Relaxed structures from a DFT study of these cases:
- solid Ba(C11H21N2)2 (C11H21N2 has SMILES CC(=CC(C)=NC(C)C)[N-]C(C)C); molecular crystal, 2 formula units per primitive cell, hypothetical packing copied from the Sr analogue
- gaseous Ba(C11H21N2)2 (C11H21N2 has SMILES CC(=CC(C)=NC(C)C)[N-]C(C)C); 2 formula units per primitive cell, hypothetical packing copied from the Sr analogue

They can include metastable forms, forms that only their symmetry keeps from distorting, and reference structures, such as a clean host or a free molecule. Many lattices were held, and may come from another functional.

The crystal (Ba(C11H21N2)2), relaxed in rev-vdW-DF2 with the lattice free:
{"group": "C2/c", "cell": {"a": 13.245, "b": 13.933, "c": 13.528, "beta": 93.19}, "sites": [["Ba", "4e", 0, 0.1797, 0.25], ["C", "8f", 0.0084, 0.3966, 0.103], ["C", "8f", 0.0565, 0.154, 0.9184], ["C", "8f", 0.0612, 0.3299, 0.0321], ["C", "8f", 0.0779, 0.1561, 0.0301], ["C", "8f", 0.1038, 0.0657, 0.0754], ["C", "8f", 0.133, 0.3795, 0.7228], ["C", "8f", 0.1644, 0.3707, 0.008], ["C", "8f", 0.1649, 0.0451, 0.1632], ["C", "8f", 0.2071, 0.0565, 0.6707], ["C", "8f", 0.2366, 0.4092, 0.6877], ["C", "8f", 0.2385, 0.1489, 0.4038], ["H", "8f", 0.0024, 0.4693, 0.4276], ["H", "8f", 0.0133, 0.3249, 0.9623], ["H", "8f", 0.0147, 0.191, 0.6043], ["H", "8f", 0.0521, 0.0799, 0.8907], ["H", "8f", 0.0545, 0.4034, 0.1733], ["H", "8f", 0.067, 0.3685, 0.3809], ["H", "8f", 0.0728, 0.3909, 0.6644], ["H", "8f", 0.0918, 0.0044, 0.0259], ["H", "8f", 0.1134, 0.4207, 0.7886], ["H", "8f", 0.1174, 0.1914, 0.8813], ["H", "8f", 0.1343, 0.3027, 0.7431], ["H", "8f", 0.1575, 0.4439, 0.9773], ["H", "8f", 0.1653, 0.1267, 0.4319], ["H", "8f", 0.1764, 0.1015, 0.6096], ["H", "8f", 0.1894, 0.0908, 0.7413], ["H", "8f", 0.2022, 0.3258, 0.9542], ["H", "8f", 0.2033, 0.3607, 0.5355], ["H", "8f", 0.2098, 0.4438, 0.3319], ["H", "8f", 0.2137, 0.3738, 0.0763], ["H", "8f", 0.2328, 0.486, 0.666], ["H", "8f", 0.2346, 0.2262, 0.3853], ["N", "8f", 0.0736, 0.2371, 0.0807], ["N", "8f", 0.1851, 0.1088, 0.2345]]}

A free molecule (1 Ba, 22 C, 42 H and 4 N atoms), relaxed in rev-vdW-DF2:
69
pbc="F F F"
H -2.969 -0.742 -3.719
H -2.709 0.797 -4.571
H -4.338 0.389 -3.962
H -3.404 -0.745 -1.179
H -4.777 0.361 -1.432
H -3.483 0.817 -0.3
H 1.992 -2.507 -0.22
H 2.26 -3.882 -1.321
H 0.626 -3.193 -1.161
H 0.543 -2.831 -3.711
H 2.19 -3.519 -3.864
H 1.823 -1.897 -4.517
H -1.017 -2.154 4.816
H -2.586 -2.911 4.417
H -2.299 -1.178 4.065
H -2.925 -1.56 1.595
H -3.229 -3.277 1.957
H -2.086 -2.845 0.666
H -0.069 3.208 0.093
H -0.619 4.48 1.213
H -1.437 2.898 1.214
H -0.974 2.674 3.739
H -0.146 4.263 3.73
H 0.69 2.812 4.351
H -1.636 2.988 -4.049
H -1.807 3.603 -2.395
H -0.26 3.791 -3.263
H 3.237 1.694 -3.207
H 3.772 0.244 -2.317
H 3.188 0.097 -3.984
H 1.141 -3.168 4.081
H 1.214 -3.819 2.433
H 2.609 -2.935 3.109
H 3.913 0.911 2.737
H 3.287 2.328 1.853
H 2.942 2.136 3.581
H -3.238 2.045 -2.454
H 3.07 -1.75 -2.337
H -0.864 -3.539 2.723
H 1.479 3.407 2.039
H 1.34 2.51 -2.783
H 2.947 -0.949 2.501
N -1.491 0.853 -2.139
N 1.186 -0.762 -2.123
N -0.338 -1.519 2.259
N 0.658 1.433 2.002
C -3.26 0.321 -3.746
C -3.69 0.318 -1.263
C 1.702 -2.942 -1.192
C 1.618 -2.593 -3.69
C -1.836 -2.177 4.081
C -2.451 -2.555 1.666
C -0.456 3.396 1.11
C -0.007 3.18 3.584
C -1.105 3.114 -3.09
C 3.029 0.631 -3.033
C 1.513 -2.965 3.064
C 3.054 1.585 2.633
C -2.917 0.985 -2.405
C 1.981 -1.964 -2.338
C -1.305 -2.523 2.682
C 0.516 2.873 2.174
C 0.791 1.603 -2.525
C 1.92 -0.616 2.347
C -0.629 1.77 -2.552
C 1.607 0.426 -2.528
C 0.952 -1.653 2.531
C 1.785 0.809 2.305
Ba -0.218 -0.079 0.014

A free molecule (1 Ba, 22 C, 42 H and 4 N atoms), relaxed in rev-vdW-DF2:
69
pbc="F F F"
H 4.577 2.821 -0.148
H 4.261 3.72 -1.66
H 4.114 1.935 -1.619
H 1.701 2.102 -2.511
H 1.864 3.874 -2.568
H 0.52 3.149 -1.657
H 0.521 -3.132 -0.444
H 1.851 -4.184 -0.991
H 1.739 -2.518 -1.611
H 4.145 -2.072 -0.807
H 4.25 -3.744 -0.174
H 4.578 -2.352 0.896
H -3.401 -0.333 -4.803
H -3.46 0.644 -3.303
H -4.117 -1.008 -3.311
H -0.866 0.056 -4.932
H 0.175 -0.411 -3.568
H -0.91 1.011 -3.43
H -0.753 2.217 2.189
H -2.047 3.409 2.469
H -1.632 2.942 0.802
H -4.089 2.293 0.385
H -4.502 2.753 2.066
H -4.891 1.12 1.455
H 3.472 3.449 1.999
H 1.755 3.885 1.934
H 2.38 2.913 3.292
H 2.369 -1.089 4.084
H 1.756 -2.504 3.189
H 3.472 -2.071 3.097
H -3.416 -3.23 -2.418
H -1.686 -3.613 -2.453
H -2.678 -4.088 -1.049
H -3.263 -2.43 2.632
H -2.634 -0.957 3.416
H -4.238 -0.946 2.661
H 2.315 3.915 -0.109
H 2.288 -3.308 1.306
H -1.807 -1.913 -3.712
H -2.851 1.09 2.927
H 2.002 0.842 3.318
H -2.539 -2.959 0.722
N 2.067 1.803 0.117
N 2.089 -1.261 0.723
N -1.84 -0.909 -1.824
N -2.317 0.364 0.989
C 3.943 2.861 -1.047
C 1.585 3.028 -1.921
C 1.591 -3.149 -0.717
C 3.949 -2.712 0.068
C -3.311 -0.371 -3.705
C -0.82 -0.012 -3.834
C -1.739 2.564 1.834
C -4.147 1.93 1.424
C 2.456 3.08 2.211
C 2.454 -1.652 3.147
C -2.511 -3.299 -1.793
C -3.213 -1.337 2.558
C 2.46 2.967 -0.666
C 2.461 -2.641 0.437
C -1.936 -0.901 -3.277
C -2.768 1.429 1.875
C 2.014 0.63 2.248
C -2.353 -1.968 0.305
C 2.17 1.799 1.438
C 2.175 -0.76 1.945
C -2.212 -1.966 -1.118
C -2.598 -0.905 1.234
Ba 0.028 0.112 -0.214
